Relaxed crystal structures

ReO2 (Pbcn), relaxed in PBE:
{"group": "Pbcn", "cell": {"a": 4.876, "b": 5.669, "c": 4.604}, "sites": [["Re", "4c", 0, 0.1076, 0.25], ["O", "8d", 0.2425, 0.3596, 0.0918]]}

ReO3 (P6/mmm), relaxed in PBE:
{"group": "P6/mmm", "cell": {"a": 7.365, "c": 3.771}, "sites": [["Re", "3f", 0.5, 0, 0], ["O", "3g", 0.5, 0, 0.5], ["O", "6l", 0.2139, 0.4278, 0]]}

ReO2 (P21/c), relaxed in PBE:
{"group": "P2_1/c", "cell": {"a": 5.598, "b": 4.876, "c": 5.62, "beta": 120.7}, "sites": [["Re", "4e", 0.2325, 0.9951, 0.014], ["O", "4e", 0.111, 0.2157, 0.2347], ["O", "4e", 0.392, 0.6948, 0.3036]]}

ReO3 (P63/mmc), relaxed in PBE:
{"group": "P6_3/mmc", "cell": {"a": 5.068, "c": 4.856}, "sites": [["Re", "2c", "1/3", "2/3", 0.25], ["O", "6g", 0.5, 0, 0]]}

Re3O8 (Cmmm), relaxed in PBE:
{"group": "Cmmm", "cell": {"a": 19.726, "b": 3.869, "c": 3.765}, "sites": [["Re", "2a", 0, 0, 0], ["Re", "4g", 0.1896, 0, 0], ["O", "2b", 0.5, 0, 0], ["O", "2d", 0, 0, 0.5], ["O", "4g", 0.0964, 0, 0], ["O", "4g", 0.3, 0, 0], ["O", "4h", 0.1925, 0, 0.5]]}

Re3O8 (P2/m), no spin, relaxed in PBE:
{"group": "P2/m", "cell": {"a": 10.028, "b": 3.762, "c": 3.916, "beta": 103.5}, "sites": [["Re", "1a", 0, 0, 0], ["Re", "2m", 0.385, 0, 0.2322], ["O", "1c", 0, 0, 0.5], ["O", "1b", 0, 0.5, 0], ["O", "2m", 0.194, 0, 0.1183], ["O", "2m", 0.5931, 0, 0.2568], ["O", "2n", 0.3875, 0.5, 0.2304]]}

ReO3 (Fd-3m), relaxed in PBE:
{"group": "Fd-3m", "origin": 2, "cell": {"a": 10.238}, "sites": [["Re", "16c", 0, 0, 0], ["O", "48f", 0.308, 0.125, 0.125]]}

Re2O5 (C2/c), relaxed in PBE:
{"group": "C2/c", "cell": {"a": 12.186, "b": 5, "c": 5.49, "beta": 106.19}, "sites": [["Re", "8f", 0.151, 0.2679, 0.3225], ["O", "4e", 0, 0.1249, 0.25], ["O", "8f", 0.1103, 0.5415, 0.5118], ["O", "8f", 0.199, 0.0376, 0.6475]]}
